Relaxed structures from a DFT study of these cases:
- N on O's site near the interface of amorphous Al2O3 on amorphous InGaZnO4
- N on O's site with added H near the interface of amorphous Al2O3 on amorphous InGaZnO4

They can include metastable forms and reference structures, such as a clean host or a free molecule. Learned potentials proposed many of the starting structures, and made any amorphous part.

A periodic cell (Al52Ga20HIn20NO157Zn20), relaxed in r2SCAN:
271
Lattice="11 0 0 0 11 0 0 0 25.6374" pbc="T T T"
O 7.581 9.488 0.225
Ga 8.288 3.77 0.336
O 0.289 9.929 0.258
In 2.564 3.953 0.493
Zn 6.956 0.264 0.684
Zn 3.558 0.542 0.682
O 5.697 7.194 0.666
Ga 5.688 5.305 1.089
O 8.948 5.35 1.116
In 3.56 7.505 1.099
O 1.381 7.726 1.145
In 9.416 9.097 1.072
O 5.866 3.227 1.185
In 10.935 6.153 1.182
O 3.833 5.382 1.312
O 3.085 2.212 1.626
O 9.076 2.674 1.619
O 3.353 9.798 1.566
Zn 10.982 2.903 1.665
O 0.405 0.982 1.758
Zn 1.477 9.645 1.871
O 0.916 4.492 2.195
O 5.829 0.293 2.337
O 8.804 10.608 2.468
Ga 5.811 2.118 2.591
O 9.664 7.551 2.554
O 6.371 5.546 2.876
Zn 8.438 5.828 2.991
Ga 10.38 0.293 3.112
O 4.248 7.685 3.114
Ga 2.837 2.024 3.421
Zn 8.847 2.861 3.525
O 0.424 9.734 3.533
In 4.279 9.867 3.465
O 1.075 6.731 3.761
O 7.158 2.069 3.864
O 4.586 2.667 3.894
Zn 4.962 4.678 3.987
Ga 1.334 4.877 3.991
Ga 10.75 7.992 4.001
O 2.893 0.337 4.071
In 7.372 10.903 4.147
O 1.623 2.996 4.347
O 9.334 4.539 4.267
In 6.002 7.3 4.3
Zn 2.881 7.134 4.388
O 6.034 9.359 4.408
O 10.094 1.457 4.505
O 3.191 5.18 4.598
O 7.905 6.865 4.989
Zn 1.644 10.252 5.087
O 2.998 8.882 5.198
Ga 5.69 2.39 5.523
O 6.142 4.21 5.533
O 8.773 10.03 5.451
Zn 0.117 2.899 5.662
O 10.622 8.085 5.802
O 6.474 0.803 5.946
O 0.818 4.859 5.908
In 8.245 4.959 5.968
O 5.023 6.852 6.134
In 2.765 4.003 6.396
In 9.748 0.496 6.506
O 4.132 2.314 6.623
In 8.629 8.218 6.592
Zn 0.227 6.476 6.738
O 0.771 10.701 6.751
In 3.89 8.345 7.015
O 9.715 2.576 7.057
O 1.469 2.461 7.166
Zn 2.747 0.924 7.367
Zn 5.629 5.411 7.356
O 9.341 6.264 7.399
O 1.72 7.612 7.597
O 4.015 10.397 7.655
In 6.22 10.801 7.739
O 7.395 4.354 7.781
O 6.968 8.785 7.751
Ga 0.782 9.226 7.883
O 3.976 4.555 8.015
O 8.388 0.357 8.142
In 8.063 2.498 8.521
Ga 4.452 2.783 8.547
O 10.075 8.979 8.604
O 6.051 1.827 8.651
In 0.217 2.987 8.794
Zn 8.451 5.468 9.038
O 4.219 8.12 9.09
O 3.233 1.504 9.308
O 6.026 6.061 9.263
O 1.863 9.685 9.358
Zn 2.198 7.352 9.499
O 10.926 1.089 9.62
O 9.404 3.771 9.67
In 6.389 8.108 9.656
Ga 3.811 9.859 9.702
O 5.727 10.295 9.86
O 1.66 3.855 9.982
In 9.321 10.884 9.983
Zn 1.638 0.423 10.137
Ga 10.005 7.841 10.117
O 8.329 7.037 10.241
Ga 4.74 5.295 10.327
O 4.672 3.46 10.364
O 0.459 6.801 10.37
Zn 6.073 1.208 10.552
O 8.029 1.469 10.585
O 3.189 6.312 10.768
Ga 2.971 2.853 10.981
O 9.749 9.32 11.276
In 1.282 5.209 11.583
O 2.167 1.337 11.719
In 9.123 2.846 11.708
N 3.486 9.407 11.652
Ga 4.245 7.542 11.901
O 5.428 5.922 12.013
Zn 7.491 6.293 11.969
O 6.029 8.4 11.955
O 5.214 1.241 12.245
O 10.997 3.495 12.322
O 2.873 4.044 12.447
O 8.174 4.573 12.413
Zn 5.012 10.333 12.454
O 10.058 1.039 12.751
Ga 0.793 1.664 12.817
Ga 9.775 8.89 13.062
Ga 2.339 9.143 13.165
O 8.345 7.709 13.284
Zn 4.317 4.851 13.354
O 3.271 7.371 13.447
O 0.577 8.315 13.361
O 0.571 5.599 13.567
Ga 5.918 2.076 13.67
O 7.776 2.213 13.749
Ga 6.708 8.422 13.746
O 1.361 10.777 13.945
O 5.875 3.877 14.018
H 0.44 10.467 14.024
Al 0.069 4.019 14.139
Al 7.753 4.081 14.052
O 6.304 10.193 14.051
O 0.959 2.502 14.391
Al 0.686 6.995 14.559
O 9.63 9.963 14.556
In 9.314 1.119 14.776
O 9.43 3.803 14.864
O 7.482 5.596 15.03
O 3.152 9.297 14.977
O 5.753 7.622 15.208
O 4.132 5.717 15.295
Al 3.664 7.538 15.252
O 5.337 1.466 15.366
O 10.249 7.243 15.549
Al 6.213 10.947 15.647
O 1.994 6.809 15.679
Al 2.031 10.427 15.719
O 3.086 3.43 15.831
Al 5.83 5.703 15.789
O 0.679 4.308 16.049
Al 8.685 6.503 16.004
Al 9.881 8.973 16.027
Al 1.433 2.544 16.098
Al 2.48 5.089 16.064
O 7.859 0.33 16.203
O 2.285 1.024 16.304
O 8.232 8.26 16.337
Al 4.613 2.78 16.401
O 0.511 9.663 16.374
O 10.543 1.895 16.512
Al 9.809 3.588 16.689
O 5.752 4.126 16.762
O 5.557 9.765 16.77
Al 6.549 8.231 16.909
O 8.076 2.835 17.247
O 8.943 5.177 17.184
O 3.958 7.689 17.257
O 6.654 6.408 17.355
Al 7.284 4.366 17.61
O 2.754 10.159 17.635
Al 7.916 1.169 17.768
O 2.52 5.248 17.838
Al 4.227 9.319 17.838
O 4.317 1.962 17.924
Al 2.656 1.087 18.145
O 1.559 2.617 18.052
Al 0.997 9.597 18.097
Al 2.757 6.904 18.331
O 10.331 3.543 18.503
O 6.501 0.546 18.633
Al 10.898 1.81 18.621
Al 1.165 4.339 18.645
O 1.394 7.967 18.575
O 10.213 9.12 18.576
O 6.758 8.525 18.694
O 0.911 0.234 18.815
O 9.337 0.829 18.757
O 0.124 5.776 18.896
Al 7.212 6.809 19.138
Al 9.464 5.074 19.222
O 7.481 4.767 19.325
O 8.95 6.863 19.339
Al 10.705 7.463 19.289
Al 5.142 1.534 19.465
O 4.559 9.36 19.624
Al 9.483 10.322 19.665
Al 6.393 9.984 19.788
O 3.356 0.903 19.873
O 3.476 6.755 19.943
O 1.885 4.266 20.346
O 5.962 6.409 20.345
O 0.462 1.94 20.433
O 6.01 2.819 20.453
O 7.998 10.192 20.516
Al 0.985 0.227 20.718
Al 4.852 7.778 20.75
Al 6.168 4.643 20.787
O 2.077 9.782 20.847
O 5.577 0.369 20.869
Al 3.771 10.495 20.946
O 9.78 4.73 20.95
O 0.116 7.502 21.017
Al 2.961 5.494 21.061
O 10.455 10.398 21.087
Al 1.302 3.02 21.48
O 6.207 8.796 21.451
O 4.39 4.588 21.628
Al 6.608 1.673 21.828
Al 0.064 5.806 21.826
Al 1.672 8.199 21.785
O 3.62 8.261 22.014
Al 7.593 9.63 22.143
O 1.837 6.299 22.16
O 8.277 2.355 22.261
O 7.197 4.874 22.304
Al 8.881 4.214 22.4
O 1.01 0.502 22.53
O 2.703 2.479 22.495
O 0.441 3.992 22.648
O 3.875 10.954 22.757
Al 4.154 3.392 22.919
Al 10.617 10.269 22.88
O 6.979 0.111 23.006
O 9.066 9.096 22.993
O 5.621 2.422 23.128
O 9.789 5.962 23.097
Al 2.478 0.88 23.312
O 0.777 8.888 23.286
O 5.027 6.443 23.596
Al 4.143 7.911 23.647
Al 6.582 5.769 23.717
Al 9.277 7.483 23.774
Al 5.35 10.835 23.751
Al 8.722 1.75 23.887
O 10.011 0.551 24.195
O 9.316 3.565 24.218
O 7.578 7.179 24.201
Al 0.101 3.951 24.345
O 5.36 9.128 24.255
O 4.063 3.489 24.687
O 2.824 8.039 24.773
O 2.152 0.554 24.969
Al 5.717 2.656 25.028
Al 1.046 8.411 25.028
O 6.691 4.615 25.102
O 5.199 0.824 25.228
O 7.509 1.962 25.184
O 0.988 5.17 25.225
O 10.266 7.684 25.237
Al 6.556 8.232 25.218
O 0.587 2.595 25.361
Al 0.452 0.759 25.526

A periodic cell (Al52Ga20HIn20NO157Zn20), relaxed in r2SCAN:
271
Lattice="11 0 0 0 11 0 0 0 25.6374" pbc="T T T"
O 7.566 9.481 0.221
O 0.271 9.918 0.248
Ga 8.281 3.759 0.322
In 2.555 3.949 0.488
Zn 6.934 0.254 0.674
Zn 3.533 0.54 0.662
O 5.684 7.2 0.672
Ga 5.677 5.306 1.07
O 8.94 5.339 1.107
In 3.546 7.504 1.097
O 1.367 7.718 1.141
In 9.401 9.09 1.062
O 5.842 3.221 1.174
In 10.923 6.144 1.165
O 3.823 5.379 1.313
O 3.066 2.205 1.626
O 9.062 2.668 1.617
O 3.329 9.809 1.572
O 0.385 0.971 1.749
Zn 10.97 2.896 1.653
Zn 1.453 9.64 1.861
O 0.899 4.488 2.196
O 5.819 0.287 2.344
O 9.654 7.546 2.543
O 8.786 10.597 2.471
Ga 5.789 2.115 2.578
O 6.362 5.553 2.855
Zn 8.429 5.822 2.975
Ga 10.361 0.289 3.107
O 4.229 7.7 3.113
Ga 2.827 2.026 3.422
Zn 8.838 2.865 3.52
O 0.412 9.734 3.533
In 4.25 9.88 3.468
O 1.068 6.736 3.77
O 7.138 2.08 3.855
O 4.577 2.672 3.89
Zn 4.947 4.688 3.957
Ga 1.318 4.885 3.99
Ga 10.735 7.991 3.992
O 2.878 0.351 4.107
In 7.351 10.908 4.143
O 9.33 4.542 4.262
In 5.997 7.315 4.264
O 1.624 3.009 4.356
Zn 2.872 7.143 4.402
O 5.995 9.38 4.444
O 10.084 1.456 4.503
O 3.182 5.191 4.589
O 7.895 6.876 4.962
Zn 1.609 10.256 5.102
O 2.974 8.893 5.208
O 8.752 10.034 5.443
Ga 5.733 2.419 5.496
O 6.145 4.245 5.496
Zn 0.124 2.887 5.658
O 10.597 8.084 5.792
O 0.811 4.866 5.926
O 6.537 0.852 5.976
In 8.235 4.97 5.957
O 5.035 6.89 6.112
In 2.77 4.019 6.383
In 9.726 0.495 6.503
O 4.18 2.357 6.622
In 8.601 8.219 6.561
Zn 0.203 6.492 6.738
O 0.732 10.692 6.763
In 3.947 8.416 6.988
O 9.732 2.585 7.062
O 1.491 2.458 7.171
Zn 2.822 0.972 7.328
Zn 5.639 5.465 7.334
O 9.305 6.285 7.394
O 1.707 7.623 7.62
O 4.05 10.462 7.644
O 7.37 4.344 7.759
O 6.987 8.818 7.764
In 6.245 10.832 7.758
Ga 0.812 9.249 7.939
O 3.987 4.614 7.979
O 8.429 0.378 8.183
In 8.071 2.514 8.54
Ga 4.529 2.869 8.515
O 6.064 1.834 8.685
O 10.128 9.038 8.702
In 0.192 3.073 8.758
Zn 8.389 5.515 9.041
O 4.251 8.114 9.04
O 6.128 6.108 9.249
O 3.228 1.699 9.333
O 1.921 9.831 9.334
Zn 2.269 7.144 9.41
O 9.384 3.822 9.651
In 6.449 8.156 9.691
O 10.923 1.246 9.774
Ga 3.81 9.788 9.751
O 1.626 3.998 9.932
O 5.72 10.303 9.875
Zn 1.675 0.596 9.959
In 9.375 10.912 10.033
Ga 10.061 7.891 10.207
O 4.755 3.543 10.337
O 8.385 7.081 10.283
Ga 4.888 5.362 10.377
O 0.521 6.84 10.405
Zn 6.078 1.213 10.59
O 8.033 1.478 10.614
Ga 2.984 3.063 10.849
O 3.299 6.326 10.762
O 9.797 9.368 11.361
In 1.224 5.247 11.648
O 2.232 1.422 11.729
In 9.191 2.846 11.696
N 3.517 9.411 11.669
Ga 4.287 7.557 11.935
Zn 7.619 6.318 12.034
O 6.077 8.438 11.978
H 3.019 0.987 12.115
O 5.513 5.965 12.061
O 5.118 1.222 12.254
O 0.002 3.557 12.306
O 2.892 4.101 12.393
O 8.167 4.539 12.407
Zn 5.098 10.27 12.472
O 10.047 1.031 12.773
Ga 0.831 1.322 13.028
Ga 9.845 8.983 13.173
Ga 2.331 9.136 13.166
O 8.41 7.728 13.316
Zn 4.323 4.886 13.357
O 3.285 7.353 13.449
O 0.59 8.297 13.413
O 0.58 5.595 13.649
Ga 5.887 2.058 13.673
O 7.741 2.174 13.76
Ga 6.773 8.415 13.795
O 1.571 10.798 13.788
O 5.858 3.862 13.997
Al 7.745 4.043 14.046
Al 0.063 3.978 14.105
O 6.325 10.185 14.071
O 0.997 2.494 14.369
Al 0.67 7.003 14.634
O 9.527 9.947 14.689
In 9.267 1.07 14.807
O 9.428 3.761 14.851
O 7.485 5.57 15.025
O 3.143 9.262 15.013
O 5.754 7.599 15.207
O 4.127 5.698 15.295
Al 3.657 7.528 15.266
O 5.296 1.442 15.358
Al 1.958 10.462 15.521
O 10.256 7.249 15.647
O 2.002 6.788 15.717
Al 6.186 10.936 15.667
O 3.075 3.404 15.831
Al 5.828 5.679 15.781
Al 8.681 6.494 16.008
Al 1.422 2.515 16.104
O 0.669 4.268 16.073
Al 2.472 5.062 16.068
O 7.809 0.339 16.238
Al 9.871 8.977 16.183
O 2.256 0.976 16.296
O 0.556 9.662 16.326
Al 4.599 2.759 16.404
O 8.193 8.223 16.353
O 10.534 1.87 16.502
Al 9.809 3.57 16.678
O 5.747 4.096 16.745
O 5.55 9.742 16.779
Al 6.518 8.196 16.916
O 8.935 5.157 17.181
O 8.069 2.829 17.259
O 3.963 7.676 17.271
O 6.627 6.367 17.363
Al 7.27 4.36 17.606
Al 7.884 1.173 17.79
O 2.525 5.222 17.843
O 2.791 10.187 17.751
O 4.306 1.942 17.925
Al 4.229 9.307 17.854
Al 1.06 9.606 18.029
Al 2.657 1.048 18.137
O 1.553 2.579 18.052
Al 2.74 6.889 18.317
O 10.161 9.103 18.412
O 10.328 3.522 18.497
O 1.375 7.967 18.545
Al 10.884 1.787 18.614
Al 1.156 4.312 18.625
O 6.476 0.534 18.651
O 6.733 8.495 18.701
O 0.863 0.199 18.811
O 9.315 0.818 18.754
O 0.121 5.76 18.867
Al 7.2 6.785 19.139
Al 9.458 5.062 19.195
Al 10.7 7.449 19.231
O 7.468 4.76 19.325
O 8.944 6.856 19.312
Al 5.119 1.525 19.475
O 4.565 9.348 19.647
Al 9.483 10.284 19.607
Al 6.384 9.967 19.789
O 3.339 0.913 19.896
O 3.453 6.75 19.937
O 1.865 4.248 20.336
O 0.442 1.913 20.428
O 5.947 6.397 20.352
O 5.993 2.813 20.453
O 8.005 10.153 20.491
Al 0.973 0.198 20.695
Al 4.841 7.769 20.75
Al 6.155 4.633 20.786
O 2.08 9.767 20.846
O 5.573 0.361 20.883
O 9.764 4.729 20.928
Al 3.762 10.492 20.942
Al 2.94 5.48 21.047
O 0.109 7.498 20.967
O 10.455 10.333 21.041
Al 1.278 3.002 21.466
O 6.202 8.782 21.468
O 4.368 4.58 21.631
Al 6.596 1.669 21.822
Al 0.041 5.806 21.79
Al 1.664 8.181 21.762
O 3.607 8.227 22.017
O 1.807 6.281 22.143
Al 7.593 9.622 22.129
O 8.266 2.348 22.251
O 7.189 4.861 22.301
Al 8.88 4.204 22.386
O 0.984 0.471 22.512
O 2.675 2.465 22.497
O 0.402 3.965 22.632
Al 10.604 10.24 22.848
O 3.859 10.94 22.756
Al 4.13 3.376 22.913
O 6.984 0.105 23.006
O 9.059 9.085 22.984
O 5.603 2.409 23.125
O 9.779 5.958 23.076
Al 2.451 0.857 23.295
O 0.761 8.86 23.27
O 5.02 6.433 23.621
Al 4.133 7.9 23.647
Al 6.577 5.76 23.711
Al 5.342 10.827 23.738
Al 9.268 7.472 23.765
Al 8.701 1.731 23.875
O 9.995 0.536 24.18
O 9.299 3.556 24.215
O 7.571 7.169 24.201
Al 0.087 3.936 24.332
O 5.346 9.123 24.253
O 4.047 3.479 24.682
O 2.813 8.037 24.775
O 2.127 0.541 24.956
Al 5.702 2.646 25.02
Al 1.033 8.4 25.016
O 6.681 4.61 25.1
O 5.186 0.812 25.224
O 7.494 1.954 25.18
O 0.978 5.153 25.215
O 10.255 7.671 25.23
Al 6.543 8.224 25.209
O 0.567 2.583 25.356
Al 0.427 0.747 25.51

A periodic cell (Al52Ga20HIn20NO157Zn20, charge +4, net moment 2 μB), relaxed in HSE06:
271
Lattice="11 0 0 0 11 0 0 0 25.6374" pbc="T T T"
O 0.254 9.858 0.236
Ga 8.304 3.727 0.276
O 7.564 9.416 0.274
In 2.588 3.907 0.457
Zn 6.869 0.178 0.603
Zn 3.489 0.562 0.662
O 5.653 7.207 0.698
Ga 5.682 5.296 1.008
In 10.938 6.087 1.003
O 5.806 3.167 1.139
O 9.008 5.277 1.124
In 3.542 7.46 1.127
In 9.41 9.03 1.062
O 1.382 7.654 1.183
O 3.832 5.326 1.379
O 9.1 2.644 1.568
Zn 0.012 2.808 1.578
O 0.375 0.879 1.734
O 2.961 2.171 1.731
O 3.308 9.916 1.72
Zn 1.449 9.623 1.799
O 0.996 4.43 2.086
O 5.877 0.212 2.386
Ga 5.838 2.042 2.511
O 9.835 7.472 2.529
O 8.865 10.441 2.576
O 6.442 5.546 2.757
Zn 8.537 5.845 2.928
Ga 10.419 0.204 3.14
O 4.237 7.705 3.126
Zn 8.896 2.799 3.44
Ga 2.911 2.05 3.539
In 4.317 9.875 3.509
O 0.542 9.663 3.572
Ga 1.702 4.857 3.687
O 7.191 2.054 3.791
O 4.673 2.683 3.819
Zn 5.041 4.657 3.829
Ga 10.934 7.883 3.946
In 6.111 7.294 4.049
O 1.223 6.572 4.103
In 7.454 10.861 4.181
O 9.567 4.37 4.368
O 3.082 0.503 4.539
O 10.156 1.419 4.482
O 1.698 3.115 4.527
O 6.049 9.342 4.523
O 3.315 5.12 4.63
Zn 3.098 7.112 4.661
O 8.025 6.827 4.752
Zn 1.71 10.183 5.081
O 6.322 4.3 5.326
O 3.172 8.935 5.307
Ga 5.988 2.469 5.368
Zn 10.855 3.173 5.419
O 8.863 10.063 5.537
O 10.684 7.964 5.774
In 8.292 4.962 5.871
O 5.124 6.803 5.88
O 6.751 0.919 5.97
O 4.446 2.523 6.444
In 2.838 3.931 6.403
In 8.636 8.171 6.409
In 9.882 0.525 6.601
Zn 3.446 0.827 6.61
O 0.793 10.571 6.727
In 4.669 8.595 6.781
O 0.872 4.42 6.853
Zn 0.189 6.223 6.859
O 9.9 2.579 7.044
Zn 5.728 5.324 7.076
O 9.238 6.249 7.293
Ga 0.474 8.875 7.326
O 6.883 8.737 7.395
O 7.429 4.233 7.625
O 1.565 7.452 7.609
O 4.459 10.525 7.571
In 6.608 10.9 7.758
O 4.102 4.624 7.952
O 2.615 2.124 8.051
O 8.596 0.444 8.287
O 10.004 8.84 8.422
In 8.12 2.523 8.541
Ga 4.398 2.717 8.498
O 6.019 1.841 8.745
In 0.232 3.294 8.676
O 4.461 8.199 8.85
Zn 8.338 5.457 8.982
O 6.14 5.98 9.089
O 0.091 1.241 9.303
In 6.585 8.009 9.35
Zn 1.999 7.161 9.406
Zn 1.918 1.008 9.598
O 9.399 3.888 9.636
Ga 4.553 5.311 9.709
Ga 4.404 9.835 9.677
O 6.31 10.127 9.781
O 3.786 0.528 10.046
O 1.499 4.213 10.031
Ga 9.931 7.977 10.062
O 2.021 9.322 10.063
O 8.293 7.084 10.202
In 9.604 0.246 10.327
O 4.371 3.523 10.277
O 3.326 6.405 10.513
O 0.334 6.899 10.459
Zn 6.189 1.129 10.603
O 8.055 1.677 10.586
H 3.647 0.722 10.993
Ga 2.732 3.378 11.175
O 9.698 9.398 11.241
N 1.667 9.553 11.229
O 2.14 1.694 11.534
O 4.483 9.173 11.503
In 9.133 3.012 11.723
In 0.863 5.394 11.774
Ga 4.176 7.393 11.837
Zn 7.544 6.42 12.066
O 5.574 6.292 12.153
O 10.136 0.971 12.327
O 5.33 1.15 12.316
O 10.953 3.599 12.407
O 8.211 4.697 12.48
O 2.726 4.54 12.57
Ga 0.883 1.353 12.828
Zn 5.177 10.315 12.803
O 8.182 7.989 13.141
Ga 9.723 9.106 13.077
Zn 4.444 4.969 13.29
O 3.094 7.553 13.282
Ga 2.026 9.101 13.255
O 0.344 8.316 13.558
Ga 6.023 2.078 13.709
O 7.882 2.226 13.71
O 0.142 5.69 13.722
O 1.585 10.845 13.733
O 5.92 3.892 13.942
Al 7.763 4.167 14.093
Al 10.941 3.99 14.214
O 6.343 10.164 14.273
O 0.561 2.256 14.406
Ga 7.082 8.499 14.466
O 9.419 10.042 14.645
Al 0.407 7.015 14.783
In 9.362 1.165 14.851
O 9.321 3.785 14.997
O 7.442 5.708 15.046
O 3.059 9.285 15.006
O 4.074 5.765 15.197
Al 3.558 7.57 15.217
O 5.623 7.635 15.317
O 5.363 1.522 15.38
Al 1.93 10.537 15.508
O 1.917 6.801 15.614
O 3.044 3.412 15.73
Al 6.186 0.021 15.838
Al 5.763 5.753 15.777
O 0.71 4.276 15.912
O 10.061 7.343 15.878
Al 2.436 5.075 15.983
Al 1.35 2.535 16.074
O 7.935 8.385 16.21
Al 9.782 9.125 16.235
O 7.846 0.384 16.302
O 2.242 1.046 16.26
Al 8.492 6.543 16.265
O 0.479 9.774 16.27
Al 4.551 2.81 16.389
O 10.451 1.903 16.619
O 5.673 4.193 16.735
Al 9.627 3.523 16.796
O 5.45 9.81 16.865
Al 6.285 8.211 17.042
O 8.852 5.128 17.268
O 3.932 7.711 17.302
O 7.946 2.85 17.366
O 6.702 6.42 17.364
Al 7.157 4.381 17.69
O 2.701 10.247 17.692
O 2.468 5.257 17.765
Al 7.856 1.189 17.873
O 4.28 1.995 17.908
Al 4.107 9.359 17.901
O 1.518 2.621 18.021
Al 0.988 9.663 17.974
Al 2.625 1.11 18.117
Al 2.677 6.905 18.315
O 10.06 9.163 18.307
O 10.304 3.554 18.525
O 1.315 8.02 18.476
Al 10.854 1.812 18.639
Al 1.146 4.336 18.631
O 6.421 0.544 18.657
O 0.805 0.215 18.808
O 9.275 0.871 18.833
O 0.107 5.785 18.843
O 6.665 8.491 18.758
Al 9.441 5.097 19.189
Al 7.172 6.804 19.231
O 8.923 6.899 19.245
Al 10.681 7.474 19.192
O 7.383 4.831 19.378
Al 5.079 1.559 19.471
Al 9.446 10.307 19.606
O 4.498 9.38 19.664
Al 6.326 9.99 19.824
O 3.317 0.94 19.858
O 3.388 6.769 19.929
O 1.864 4.257 20.32
O 0.445 1.915 20.422
O 5.89 6.432 20.412
O 5.95 2.843 20.457
O 7.968 10.147 20.482
Al 0.936 0.192 20.691
Al 6.101 4.658 20.833
Al 4.781 7.803 20.762
O 5.536 0.398 20.888
O 9.713 4.781 20.91
O 0.089 7.518 20.924
O 2.068 9.782 20.852
Al 3.727 10.546 20.933
O 10.432 10.305 21.023
Al 2.905 5.502 21.06
Al 1.272 3.01 21.448
O 6.139 8.835 21.475
O 4.329 4.603 21.669
Al 1.64 8.181 21.748
Al 6.574 1.694 21.809
Al 10.997 5.831 21.766
O 3.56 8.177 22.049
O 1.746 6.279 22.136
Al 7.566 9.632 22.125
O 8.244 2.355 22.242
O 7.169 4.857 22.32
Al 8.873 4.204 22.376
O 0.941 0.459 22.511
O 2.637 2.464 22.515
O 0.33 3.94 22.581
O 3.828 10.943 22.745
Al 10.578 10.214 22.831
Al 4.104 3.362 22.913
O 6.977 0.118 23.006
O 9.03 9.074 22.973
O 5.575 2.393 23.126
O 9.755 5.955 23.067
Al 2.411 0.839 23.288
O 0.741 8.84 23.262
Al 6.576 5.759 23.722
O 5.023 6.445 23.716
Al 9.252 7.468 23.746
Al 4.119 7.902 23.673
Al 5.319 10.827 23.702
Al 8.668 1.691 23.846
O 9.964 0.497 24.176
O 9.298 3.527 24.214
O 7.571 7.16 24.219
Al 0.095 3.859 24.283
O 5.34 9.133 24.254
O 4.048 3.452 24.688
O 2.818 8.056 24.832
O 2.11 0.484 24.95
Al 5.698 2.599 25.003
Al 1.034 8.386 24.991
O 6.707 4.619 25.124
O 1.015 5.071 25.149
O 5.161 0.781 25.226
O 7.479 1.929 25.167
O 10.264 7.637 25.212
Al 6.516 8.201 25.2
O 0.577 2.517 25.319
Al 0.397 0.687 25.47
